Relaxed structures from a DFT study of these cases:
- H2 adsorbed on a full inhibitor layer of 1,3-dimethylimidazol-2-ylidene (bound by IMe → C5H7N2* + ½ H2; 2.6 per nm²) on bare Mo(110)
- the reaction C5H7N2* + H2 → IMe + H* at a full inhibitor layer of 1,3-dimethylimidazol-2-ylidene (bound by IMe → C5H7N2* + ½ H2; 2.6 per nm²) on bare Mo(110)

They can include metastable forms and reference structures, such as a clean host or a free molecule. Learned potentials proposed many of the starting structures, and made any amorphous part.

A slab (C20H30Mo88N8), relaxed in r2SCAN+rVV10 with the first 44 atoms held:
146
Lattice="12.9631 0 0 -6.1003 11.8623 0 0 0 27.5" pbc="T T F"
Mo 6.482 0 6
Mo 9.15 0.539 6
Mo 11.819 1.078 6
Mo 1.525 1.618 6
Mo 4.194 2.157 6
Mo 6.863 2.696 6
Mo 9.532 3.235 6
Mo -0.762 3.774 6
Mo 1.906 4.314 6
Mo 4.575 4.853 6
Mo 7.244 5.392 6
Mo -3.05 5.931 6
Mo -0.381 6.47 6
Mo 2.288 7.01 6
Mo 4.957 7.549 6
Mo 7.625 8.088 6
Mo -2.669 8.627 6
Mo 0 9.166 6
Mo 2.669 9.706 6
Mo 5.338 10.245 6
Mo -4.957 10.784 6
Mo -2.288 11.323 6
Mo 0 0 8.223
Mo 2.669 0.539 8.223
Mo 5.338 1.078 8.223
Mo 8.007 1.618 8.223
Mo 10.676 2.157 8.223
Mo 0.381 2.696 8.223
Mo 3.05 3.235 8.223
Mo 5.719 3.774 8.223
Mo 8.388 4.314 8.223
Mo -1.906 4.853 8.223
Mo 0.763 5.392 8.223
Mo 3.431 5.931 8.223
Mo 6.1 6.47 8.223
Mo 8.769 7.01 8.223
Mo -1.525 7.549 8.223
Mo 1.144 8.088 8.223
Mo 3.813 8.627 8.223
Mo 6.482 9.166 8.223
Mo -3.813 9.706 8.223
Mo -1.144 10.245 8.223
Mo 1.525 10.784 8.223
Mo 4.194 11.323 8.223
Mo 1.518 1.618 10.431
Mo 6.851 2.703 10.422
Mo 1.916 4.303 10.434
Mo 7.261 5.381 10.439
Mo -3.051 5.968 10.435
Mo 2.686 9.727 10.432
Mo 5.344 10.218 10.443
Mo 9.139 0.54 10.459
Mo 11.808 1.06 10.481
Mo 4.18 2.154 10.465
Mo 9.528 3.226 10.454
Mo -0.745 3.766 10.455
Mo 4.582 4.872 10.465
Mo -0.387 6.46 10.485
Mo 2.293 7.011 10.473
Mo 4.977 7.557 10.471
Mo 7.643 8.079 10.471
Mo -2.663 8.655 10.467
Mo 0.015 9.156 10.461
Mo -4.975 10.799 10.483
Mo -2.291 11.312 10.472
Mo 0.362 11.856 10.456
Mo 12.922 0.022 12.576
Mo 5.381 1.134 12.61
Mo 7.988 1.632 12.614
Mo 0.309 2.804 12.631
Mo 3.085 3.244 12.609
Mo 5.693 3.792 12.62
Mo 8.367 4.276 12.568
Mo -1.993 4.833 12.582
Mo 8.85 6.992 12.598
Mo 1.188 8.154 12.574
Mo 3.828 8.651 12.637
Mo 1.506 10.825 12.595
Mo 2.61 0.553 12.681
Mo 10.667 2.148 12.665
Mo 0.81 5.421 12.721
Mo 3.348 5.892 12.668
Mo 6.126 6.484 12.665
Mo -1.407 7.54 12.685
Mo 6.53 9.164 12.748
Mo -3.837 9.667 12.722
Mo -1.154 10.227 12.699
Mo 4.205 11.357 12.681
C 4.453 0.179 14.297
C -1.119 6.084 14.301
C 4.379 6.855 14.281
C 9.486 5.285 14.415
C 7.704 0.408 14.515
C 2.645 1.889 14.563
C -1.447 3.727 14.564
C 0.026 4.009 14.633
C 6.12 5.064 14.579
H 1.38 11.15 14.581
C 10.149 0.306 14.717
N -2.062 5.07 14.703
N 0.153 5.498 14.735
N 4.309 8.254 14.719
C -2.889 10.098 14.721
N 3.155 0.555 14.772
H 9.244 6.286 14.824
N 5.662 6.425 14.768
C 6.542 7.544 14.785
C 5.708 8.743 14.801
N -1.516 10.655 14.765
C -3.787 11.258 14.758
H 3.418 2.621 14.862
H 5.307 4.39 14.903
H 8.928 4.509 14.963
H 6.485 11.362 15.003
H 6.886 0.857 15.08
H 1.742 2.01 15.152
H 7.006 4.92 15.191
N 8.917 0.604 15.263
H 11.081 3.006 15.26
H -0.042 1.2 15.411
H 0.589 3.545 15.447
H 7.456 7.452 15.359
H -3.029 9.286 15.428
H -4.638 11.273 15.414
H 5.843 9.473 15.595
C 12.404 0.295 15.742
H 2.475 8.192 15.695
N 10.991 0.494 15.799
H 0.712 7.11 15.896
C 3.484 8.547 15.888
H 1.768 5.685 16.044
C 0.734 6.022 15.961
H 3.455 9.631 16.024
C -0.851 10.41 16.046
H 0.125 10.883 16.063
H -0.731 9.331 16.161
H 5.274 1.958 16.42
C 9.002 0.979 16.579
H 6.674 11.846 16.721
H 0.149 5.697 16.831
H 3.892 8.064 16.785
C 10.317 0.926 16.915
H -1.463 10.806 16.865
H 5.338 2.212 17.119
H 8.132 1.249 17.152
H 10.822 1.153 17.838

A slab (C20H30Mo88N8), relaxed in r2SCAN+rVV10 with the first 44 atoms held:
146
Lattice="12.9631 0 0 -6.1003 11.8623 0 0 0 27.5" pbc="T T F"
Mo 6.482 0 6
Mo 9.15 0.539 6
Mo 11.819 1.078 6
Mo 1.525 1.618 6
Mo 4.194 2.157 6
Mo 6.863 2.696 6
Mo 9.532 3.235 6
Mo -0.762 3.774 6
Mo 1.906 4.314 6
Mo 4.575 4.853 6
Mo 7.244 5.392 6
Mo -3.05 5.931 6
Mo -0.381 6.47 6
Mo 2.288 7.01 6
Mo 4.957 7.549 6
Mo 7.625 8.088 6
Mo -2.669 8.627 6
Mo 0 9.166 6
Mo 2.669 9.706 6
Mo 5.338 10.245 6
Mo -4.957 10.784 6
Mo -2.288 11.323 6
Mo 0 0 8.223
Mo 2.669 0.539 8.223
Mo 5.338 1.078 8.223
Mo 8.007 1.618 8.223
Mo 10.676 2.157 8.223
Mo 0.381 2.696 8.223
Mo 3.05 3.235 8.223
Mo 5.719 3.774 8.223
Mo 8.388 4.314 8.223
Mo -1.906 4.853 8.223
Mo 0.763 5.392 8.223
Mo 3.431 5.931 8.223
Mo 6.1 6.47 8.223
Mo 8.769 7.01 8.223
Mo -1.525 7.549 8.223
Mo 1.144 8.088 8.223
Mo 3.813 8.627 8.223
Mo 6.482 9.166 8.223
Mo -3.813 9.706 8.223
Mo -1.144 10.245 8.223
Mo 1.525 10.784 8.223
Mo 4.194 11.323 8.223
Mo 1.517 1.619 10.431
Mo 6.851 2.704 10.421
Mo 1.917 4.303 10.434
Mo 7.262 5.381 10.438
Mo -3.051 5.968 10.434
Mo 2.687 9.726 10.433
Mo 5.344 10.219 10.443
Mo 9.139 0.539 10.46
Mo 11.808 1.06 10.481
Mo 4.179 2.154 10.465
Mo 9.527 3.226 10.454
Mo -0.745 3.766 10.455
Mo 4.582 4.872 10.465
Mo -0.386 6.46 10.485
Mo 2.294 7.011 10.474
Mo 4.977 7.557 10.471
Mo 7.644 8.08 10.471
Mo -2.662 8.656 10.466
Mo 0.015 9.157 10.461
Mo -4.975 10.799 10.483
Mo -2.292 11.312 10.472
Mo 0.362 11.856 10.456
Mo 12.924 0.023 12.577
Mo 5.381 1.131 12.61
Mo 7.988 1.632 12.614
Mo 0.307 2.804 12.63
Mo 3.086 3.242 12.611
Mo 5.692 3.791 12.616
Mo 8.367 4.276 12.568
Mo -1.994 4.833 12.581
Mo 8.85 6.994 12.597
Mo 1.188 8.154 12.574
Mo 3.83 8.649 12.64
Mo 1.508 10.825 12.596
Mo 2.611 0.554 12.682
Mo 10.668 2.148 12.667
Mo 0.811 5.42 12.725
Mo 3.348 5.888 12.669
Mo 6.129 6.485 12.664
Mo -1.408 7.54 12.684
Mo 6.529 9.164 12.749
Mo -3.838 9.668 12.721
Mo -1.153 10.227 12.697
Mo 4.204 11.357 12.681
C 4.455 0.172 14.297
C -1.123 6.085 14.299
C 4.381 6.848 14.283
C 9.485 5.282 14.415
C 7.703 0.414 14.518
C 2.655 1.887 14.57
C -1.445 3.727 14.564
C 0.028 4.014 14.633
C 6.138 5.066 14.565
H 1.379 11.156 14.583
C 10.149 0.308 14.717
N -2.063 5.07 14.702
N 0.149 5.504 14.736
N 4.308 8.246 14.721
C -2.891 10.094 14.721
N 3.158 0.55 14.772
H 9.241 6.282 14.826
N 5.668 6.421 14.767
C 6.544 7.545 14.783
C 5.706 8.74 14.801
N -1.517 10.647 14.764
C -3.786 11.255 14.76
H 3.433 2.611 14.874
H 5.331 4.378 14.879
H 8.93 4.504 14.962
H 6.484 11.362 14.997
H 6.884 0.864 15.082
H 1.752 2.011 15.159
H 7.022 4.924 15.18
N 8.917 0.608 15.265
H 11.086 3.007 15.263
H -0.038 1.199 15.41
H 0.593 3.551 15.444
H 7.458 7.456 15.356
H -3.033 9.281 15.427
H -4.637 11.273 15.415
H 5.838 9.471 15.595
C 12.405 0.294 15.738
H 2.477 8.172 15.702
N 10.993 0.496 15.797
H 0.693 7.118 15.9
C 3.484 8.537 15.891
C 0.72 6.03 15.965
H 3.447 9.621 16.024
C -0.849 10.396 16.042
H 1.754 5.697 16.056
H 0.132 10.86 16.054
H -0.738 9.316 16.156
C 9.005 0.983 16.58
H 6.675 11.841 16.716
H 4.004 5.116 16.764
H 0.131 5.703 16.831
H 3.898 8.06 16.789
C 10.321 0.928 16.914
H -1.455 10.798 16.864
H 8.138 1.255 17.156
H 4.005 4.842 17.456
H 10.827 1.155 17.836

A slab (C20H28Mo88N8), relaxed in r2SCAN+rVV10 with the first 44 atoms held:
144
Lattice="12.9631 0 0 -6.1003 11.8623 0 0 0 27.5" pbc="T T F"
Mo 6.482 0 6
Mo 9.15 0.539 6
Mo 11.819 1.078 6
Mo 1.525 1.618 6
Mo 4.194 2.157 6
Mo 6.863 2.696 6
Mo 9.532 3.235 6
Mo -0.762 3.774 6
Mo 1.906 4.314 6
Mo 4.575 4.853 6
Mo 7.244 5.392 6
Mo -3.05 5.931 6
Mo -0.381 6.47 6
Mo 2.288 7.01 6
Mo 4.957 7.549 6
Mo 7.625 8.088 6
Mo -2.669 8.627 6
Mo 0 9.166 6
Mo 2.669 9.706 6
Mo 5.338 10.245 6
Mo -4.957 10.784 6
Mo -2.288 11.323 6
Mo 0 0 8.223
Mo 2.669 0.539 8.223
Mo 5.338 1.078 8.223
Mo 8.007 1.618 8.223
Mo 10.676 2.157 8.223
Mo 0.381 2.696 8.223
Mo 3.05 3.235 8.223
Mo 5.719 3.774 8.223
Mo 8.388 4.314 8.223
Mo -1.906 4.853 8.223
Mo 0.763 5.392 8.223
Mo 3.431 5.931 8.223
Mo 6.1 6.47 8.223
Mo 8.769 7.01 8.223
Mo -1.525 7.549 8.223
Mo 1.144 8.088 8.223
Mo 3.813 8.627 8.223
Mo 6.482 9.166 8.223
Mo -3.813 9.706 8.223
Mo -1.144 10.245 8.223
Mo 1.525 10.784 8.223
Mo 4.194 11.323 8.223
Mo 1.518 1.619 10.431
Mo 6.851 2.703 10.422
Mo 1.917 4.304 10.434
Mo 7.261 5.381 10.439
Mo -3.051 5.968 10.435
Mo 2.687 9.726 10.432
Mo 5.344 10.218 10.442
Mo 9.14 0.539 10.46
Mo 11.808 1.06 10.481
Mo 4.18 2.155 10.466
Mo 9.528 3.227 10.454
Mo -0.745 3.766 10.454
Mo 4.581 4.872 10.465
Mo -0.387 6.46 10.485
Mo 2.294 7.011 10.473
Mo 4.977 7.556 10.471
Mo 7.644 8.079 10.471
Mo -2.663 8.656 10.466
Mo 0.015 9.157 10.461
Mo -4.975 10.799 10.483
Mo -2.291 11.312 10.473
Mo 0.362 11.856 10.456
Mo 12.924 0.023 12.577
Mo 5.382 1.132 12.61
Mo 7.988 1.632 12.614
Mo 0.307 2.804 12.631
Mo 3.085 3.243 12.61
Mo 5.694 3.793 12.62
Mo 8.367 4.276 12.568
Mo -1.993 4.833 12.581
Mo 8.85 6.993 12.597
Mo 1.188 8.154 12.573
Mo 3.829 8.651 12.637
Mo 1.507 10.825 12.595
Mo 2.611 0.554 12.682
Mo 10.668 2.148 12.666
Mo 0.81 5.421 12.722
Mo 3.348 5.891 12.668
Mo 6.126 6.484 12.665
Mo -1.408 7.54 12.685
Mo 6.53 9.164 12.748
Mo -3.837 9.668 12.721
Mo -1.154 10.226 12.698
Mo 4.205 11.357 12.68
C 4.455 0.174 14.297
C -1.119 6.083 14.301
C 4.38 6.854 14.281
C 9.486 5.283 14.414
C 7.701 0.413 14.518
C 2.653 1.888 14.569
C -1.446 3.725 14.563
C 0.027 4.008 14.633
C 6.123 5.064 14.578
H 1.376 11.155 14.583
C 10.148 0.307 14.716
N -2.061 5.069 14.702
N 0.153 5.497 14.735
N 4.308 8.252 14.719
C -2.89 10.095 14.72
N 3.157 0.552 14.772
H 9.244 6.284 14.825
N 5.663 6.425 14.768
C 6.542 7.545 14.785
C 5.706 8.743 14.8
N -1.516 10.65 14.764
C -3.786 11.256 14.758
H 3.43 2.613 14.872
H 5.313 4.388 14.905
H 8.929 4.506 14.961
H 6.483 11.362 14.996
H 6.883 0.864 15.082
H 1.75 2.011 15.157
H 7.011 4.924 15.188
N 8.916 0.606 15.265
H 11.083 3.005 15.262
H -0.04 1.198 15.409
H 0.59 3.544 15.446
H 7.455 7.455 15.359
H -3.032 9.282 15.426
H -4.637 11.273 15.414
H 5.84 9.474 15.593
C 12.404 0.293 15.737
H 2.475 8.187 15.697
N 10.992 0.494 15.797
H 0.71 7.109 15.897
C 3.483 8.546 15.888
H 1.768 5.686 16.044
C 0.734 6.021 15.962
H 3.452 9.629 16.022
C -0.851 10.4 16.044
H 0.129 10.867 16.058
H -0.737 9.32 16.158
C 9.004 0.979 16.58
H 6.675 11.839 16.714
H 0.149 5.694 16.831
H 3.893 8.065 16.786
C 10.32 0.925 16.914
H -1.459 10.8 16.864
H 8.136 1.25 17.157
H 10.826 1.152 17.837

A slab (C15H22Mo88N6), relaxed in r2SCAN+rVV10 with the first 44 atoms held:
131
Lattice="12.9631 0 0 -6.1003 11.8623 0 0 0 27.5" pbc="T T F"
Mo 6.482 0 6
Mo 9.15 0.539 6
Mo 11.819 1.078 6
Mo 1.525 1.618 6
Mo 4.194 2.157 6
Mo 6.863 2.696 6
Mo 9.532 3.235 6
Mo -0.762 3.774 6
Mo 1.906 4.314 6
Mo 4.575 4.853 6
Mo 7.244 5.392 6
Mo -3.05 5.931 6
Mo -0.381 6.47 6
Mo 2.288 7.01 6
Mo 4.957 7.549 6
Mo 7.625 8.088 6
Mo -2.669 8.627 6
Mo 0 9.166 6
Mo 2.669 9.706 6
Mo 5.338 10.245 6
Mo -4.957 10.784 6
Mo -2.288 11.323 6
Mo 0 0 8.223
Mo 2.669 0.539 8.223
Mo 5.338 1.078 8.223
Mo 8.007 1.618 8.223
Mo 10.676 2.157 8.223
Mo 0.381 2.696 8.223
Mo 3.05 3.235 8.223
Mo 5.719 3.774 8.223
Mo 8.388 4.314 8.223
Mo -1.906 4.853 8.223
Mo 0.763 5.392 8.223
Mo 3.431 5.931 8.223
Mo 6.1 6.47 8.223
Mo 8.769 7.01 8.223
Mo -1.525 7.549 8.223
Mo 1.144 8.088 8.223
Mo 3.813 8.627 8.223
Mo 6.482 9.166 8.223
Mo -3.813 9.706 8.223
Mo -1.144 10.245 8.223
Mo 1.525 10.784 8.223
Mo 4.194 11.323 8.223
Mo 1.517 1.622 10.422
Mo 6.86 2.713 10.428
Mo 1.905 4.316 10.443
Mo 7.259 5.384 10.437
Mo 2.689 9.716 10.442
Mo 5.34 10.21 10.44
Mo 9.14 0.537 10.461
Mo 11.801 1.055 10.469
Mo 4.18 2.152 10.45
Mo 9.53 3.24 10.479
Mo -0.768 3.769 10.474
Mo 4.577 4.867 10.464
Mo -3.052 5.938 10.461
Mo -0.388 6.466 10.465
Mo 2.295 7.02 10.475
Mo 4.965 7.552 10.481
Mo 7.634 8.077 10.467
Mo -2.657 8.642 10.459
Mo 0.022 9.166 10.455
Mo -4.969 10.792 10.471
Mo -2.285 11.317 10.463
Mo 0.372 11.854 10.456
Mo 5.388 1.137 12.602
Mo 7.992 1.612 12.618
Mo 10.685 2.153 12.634
Mo 0.344 2.719 12.559
Mo 3.06 3.239 12.615
Mo 5.685 3.77 12.594
Mo 8.427 4.311 12.585
Mo -1.918 4.845 12.625
Mo 0.741 5.39 12.616
Mo 8.83 6.989 12.589
Mo -1.51 7.539 12.572
Mo 1.134 8.095 12.58
Mo 1.51 10.812 12.595
Mo 6.828 11.858 12.558
Mo 2.629 0.548 12.67
Mo 3.31 5.845 12.68
Mo 6.124 6.449 12.671
Mo 3.833 8.631 12.655
Mo -3.806 9.703 12.723
Mo -1.153 10.226 12.695
Mo 4.202 11.327 12.672
Mo 6.49 9.155 12.76
H 8.134 8.702 13.822
C 4.461 0.217 14.295
C 4.369 6.735 14.278
C 7.71 0.405 14.512
C 6.198 4.998 14.54
C 2.625 1.903 14.567
H 1.386 11.146 14.579
C 10.157 0.32 14.701
N 4.256 8.122 14.73
C -2.821 10.11 14.72
N 3.148 0.564 14.764
N 5.654 6.321 14.779
C 6.486 7.452 14.842
C 5.64 8.643 14.825
N -1.472 10.7 14.765
C -3.755 11.241 14.752
H 3.397 2.623 14.891
H 5.454 4.246 14.87
H 6.495 11.371 15.005
H 6.893 0.854 15.077
H 7.129 4.901 15.098
H 1.718 2.028 15.153
N 8.926 0.606 15.252
H -0.046 1.234 15.334
H 7.429 7.366 15.365
H -2.942 9.29 15.418
H -4.618 11.226 15.392
H 5.75 9.392 15.605
C 12.417 0.337 15.708
H 2.425 7.898 15.693
N 11.003 0.534 15.77
C 3.396 8.354 15.892
H 3.27 9.432 16.019
C -0.809 10.469 16.052
H 0.15 10.974 16.083
H -0.653 9.395 16.164
C 9.015 0.993 16.563
H 12.798 0.074 16.696
H 3.838 7.915 16.794
C 10.333 0.961 16.887
H -1.443 10.84 16.866
H 8.149 1.265 17.141
H 10.844 1.214 17.8

A slab (C15H22Mo88N6), relaxed in r2SCAN+rVV10 with the first 44 atoms held:
131
Lattice="12.9631 0 0 -6.1003 11.8623 0 0 0 27.5" pbc="T T F"
Mo 6.482 0 6
Mo 9.15 0.539 6
Mo 11.819 1.078 6
Mo 1.525 1.618 6
Mo 4.194 2.157 6
Mo 6.863 2.696 6
Mo 9.532 3.235 6
Mo -0.762 3.774 6
Mo 1.906 4.314 6
Mo 4.575 4.853 6
Mo 7.244 5.392 6
Mo -3.05 5.931 6
Mo -0.381 6.47 6
Mo 2.288 7.01 6
Mo 4.956 7.549 6
Mo 7.625 8.088 6
Mo -2.669 8.627 6
Mo 0 9.166 6
Mo 2.669 9.706 6
Mo 5.338 10.245 6
Mo -4.956 10.784 6
Mo -2.288 11.323 6
Mo 0 0 8.223
Mo 2.669 0.539 8.223
Mo 5.338 1.078 8.223
Mo 8.007 1.618 8.223
Mo 10.676 2.157 8.223
Mo 0.381 2.696 8.223
Mo 3.05 3.235 8.223
Mo 5.719 3.774 8.223
Mo 8.388 4.314 8.223
Mo -1.906 4.853 8.223
Mo 0.763 5.392 8.223
Mo 3.431 5.931 8.223
Mo 6.1 6.47 8.223
Mo 8.769 7.01 8.223
Mo -1.525 7.549 8.223
Mo 1.144 8.088 8.223
Mo 3.813 8.627 8.223
Mo 6.482 9.166 8.223
Mo -3.813 9.706 8.223
Mo -1.144 10.245 8.223
Mo 1.525 10.784 8.223
Mo 4.194 11.323 8.223
Mo 1.511 1.627 10.425
Mo 6.858 2.707 10.433
Mo 7.264 5.38 10.427
Mo 0.023 9.16 10.443
Mo 2.685 9.719 10.442
Mo 5.344 10.214 10.435
Mo 9.136 0.534 10.463
Mo 11.795 1.057 10.47
Mo 4.177 2.149 10.459
Mo 9.532 3.238 10.477
Mo -0.768 3.765 10.471
Mo 1.91 4.323 10.454
Mo 4.578 4.868 10.466
Mo -3.045 5.938 10.465
Mo -0.377 6.47 10.47
Mo 2.303 7.021 10.477
Mo 4.965 7.555 10.474
Mo 7.64 8.076 10.453
Mo -2.659 8.637 10.464
Mo -4.976 10.797 10.464
Mo -2.294 11.311 10.466
Mo 0.363 11.854 10.458
Mo 12.915 0.008 12.566
Mo 5.376 1.125 12.62
Mo 7.982 1.603 12.622
Mo 10.666 2.161 12.633
Mo 0.328 2.73 12.555
Mo 3.072 3.247 12.622
Mo 5.686 3.757 12.6
Mo 8.393 4.28 12.583
Mo 0.765 5.4 12.61
Mo 6.16 6.467 12.627
Mo 8.841 6.997 12.608
Mo -1.482 7.558 12.593
Mo 1.154 8.087 12.589
Mo 1.49 10.798 12.594
Mo 2.619 0.548 12.674
Mo -1.936 4.832 12.654
Mo 3.352 5.857 12.708
Mo 3.844 8.63 12.65
Mo 6.53 9.177 12.726
Mo -3.845 9.683 12.706
Mo -1.16 10.22 12.68
Mo 4.194 11.334 12.682
H -2.563 6.444 13.755
C 4.403 0.178 14.29
C 4.497 6.767 14.266
C 7.653 0.381 14.509
C 6.317 5.01 14.49
C 2.613 1.915 14.565
H 1.367 11.115 14.579
C 10.101 0.358 14.7
N 5.802 6.349 14.734
C 6.661 7.487 14.729
N 4.408 8.158 14.717
C -2.963 10.105 14.723
N -1.582 10.648 14.749
C -3.842 11.278 14.748
N 3.104 0.568 14.767
C 5.803 8.676 14.786
H 3.401 2.623 14.88
H 5.568 4.281 14.862
H 7.261 4.901 15.031
H 6.435 11.46 15.029
H 6.823 0.805 15.075
H 1.707 2.061 15.147
N 8.862 0.627 15.244
H -0.11 1.329 15.324
H 7.598 7.398 15.267
H -3.11 9.311 15.449
H -4.714 11.305 15.375
H 5.939 9.389 15.597
C 12.354 0.438 15.715
H 2.608 7.941 15.742
N 10.939 0.625 15.764
C 3.585 8.394 15.906
H 3.467 9.472 16.035
C -0.91 10.396 16.027
H 0.069 10.863 16.039
H -0.791 9.317 16.141
C 8.94 1.055 16.543
H 12.731 0.196 16.711
H 4.058 7.956 16.794
C 10.257 1.067 16.868
H -1.516 10.794 16.85
H 8.066 1.319 17.112
H 10.76 1.357 17.774
